Relaxed structures: Fm-3m PbTe(100) on P42/mnm TiO2(100)

2 cells of PbTe(100) on 3 of TiO2(100), with [011] along [010]; the film is strained by −0.3% and −3.6% in the plane and +0.3% along its normal. The learned potential PET-MAD placed the film on the substrate, for up to three pairs of terminations. DFT then relaxed up to 6 Å on each side of the interface, with the rest of the substrate held and the rest of the film rigid, and the same atoms of each slab alone.

The interface (48 O, 14 Pb, 14 Te and 24 Ti atoms), relaxed in r2SCAN+rVV10:
100
Lattice="0 4.5875 0 -8.8722 0 0 0 0 53.76" pbc="T T F"
O -5.917 1.715 6.86
O -2.959 1.715 6.86
O -0.002 1.715 6.86
Ti -7.397 2.211 7.835
Ti -4.44 2.211 7.835
Ti -1.482 2.211 7.835
O -8.87 3.413 8.617
O -5.912 3.413 8.617
O -2.955 3.413 8.617
O -7.392 1.005 9.203
O -4.435 1.005 9.203
O -1.478 1.005 9.203
Ti -5.925 4.555 10.077
Ti -2.967 4.555 10.077
Ti -0.01 4.555 10.077
O -7.394 3.74 10.972
O -4.437 3.74 10.972
O -1.479 3.74 10.972
O -5.914 1.45 11.486
O -2.957 1.45 11.486
O 0.001 1.45 11.486
Ti -7.394 2.294 12.39
Ti -4.436 2.294 12.39
Ti -1.479 2.294 12.39
O -5.915 3.192 13.288
O -2.957 3.192 13.288
O 0 3.192 13.288
O -7.394 0.898 13.786
O -4.436 0.898 13.786
O -1.479 0.898 13.786
Ti -5.915 0 14.684
Ti -2.957 0 14.684
Ti 0 0 14.684
O -7.394 3.689 15.582
O -4.436 3.689 15.582
O -1.479 3.689 15.582
O -5.915 1.396 16.08
O -2.957 1.396 16.08
O 0 1.396 16.08
Ti -7.394 2.294 16.978
Ti -4.436 2.294 16.978
Ti -1.479 2.294 16.978
O -5.915 3.192 17.876
O -2.957 3.192 17.876
O 0 3.192 17.876
O -7.394 0.898 18.373
O -4.436 0.898 18.373
O -1.479 0.898 18.373
Ti -5.915 0 19.271
Ti -2.957 0 19.271
Ti 0 0 19.271
O -7.393 3.733 20.18
O -4.438 3.725 20.176
O -1.477 3.725 20.176
O -8.866 1.438 20.705
O -5.92 1.438 20.705
O -2.957 1.421 20.705
Ti -7.392 2.284 21.616
Ti -4.445 2.276 21.563
Ti -1.468 2.276 21.562
O -2.957 3.309 22.414
O -5.915 3.318 22.473
O 0 3.318 22.471
O -7.393 1.107 23.065
O -4.448 1.117 23.051
O -1.467 1.118 23.051
Ti -2.957 4.531 23.753
Ti -0.022 4.53 23.849
Ti -5.893 4.53 23.852
O -7.395 4.003 24.847
O -4.397 3.953 24.77
O -1.517 3.951 24.767
Te -5.213 1.554 27.264
Te -0.738 1.554 27.265
Pb -7.412 3.802 27.442
Pb -2.976 3.796 27.384
Pb -5.202 1.548 30.438
Pb -0.749 1.548 30.437
Te -2.976 3.853 30.524
Te -7.412 3.853 30.612
Te -5.195 1.563 33.802
Te -0.759 1.563 33.802
Pb -7.413 3.857 33.802
Pb -2.977 3.857 33.802
Pb -5.195 1.563 37.066
Pb -0.759 1.563 37.066
Te -7.413 3.857 37.066
Te -2.977 3.857 37.066
Te -5.195 1.563 40.33
Te -0.759 1.563 40.33
Pb -7.413 3.857 40.33
Pb -2.977 3.857 40.33
Te -7.415 3.855 43.605
Te -2.979 3.855 43.605
Pb -5.196 1.565 43.724
Pb -0.759 1.565 43.724
Pb -7.414 3.86 46.692
Pb -2.978 3.86 46.692
Te -5.196 1.562 46.876
Te -0.759 1.562 46.876

The strained slab of Fm-3m PbTe(100) alone (14 Pb and 14 Te atoms), relaxed in r2SCAN+rVV10:
28
Lattice="0 4.5875 0 -8.8722 0 0 0 0 33.6" pbc="T T F"
Te -5.204 1.563 7.004
Te -0.767 1.563 7.004
Pb -7.422 3.86 7.213
Pb -2.986 3.86 7.213
Pb -5.203 1.562 10.146
Pb -0.766 1.562 10.146
Te -7.422 3.856 10.277
Te -2.986 3.856 10.276
Te -5.201 1.561 13.531
Te -0.765 1.561 13.531
Pb -7.419 3.855 13.531
Pb -2.983 3.855 13.531
Pb -5.201 1.561 16.794
Pb -0.765 1.561 16.794
Te -7.419 3.855 16.794
Te -2.983 3.855 16.794
Te -5.201 1.561 20.058
Te -0.765 1.561 20.058
Pb -7.419 3.855 20.058
Pb -2.983 3.855 20.058
Te -7.422 3.853 23.333
Te -2.986 3.853 23.333
Pb -5.202 1.563 23.452
Pb -0.766 1.563 23.452
Pb -7.42 3.858 26.42
Pb -2.984 3.858 26.42
Te -5.202 1.56 26.604
Te -0.766 1.56 26.604
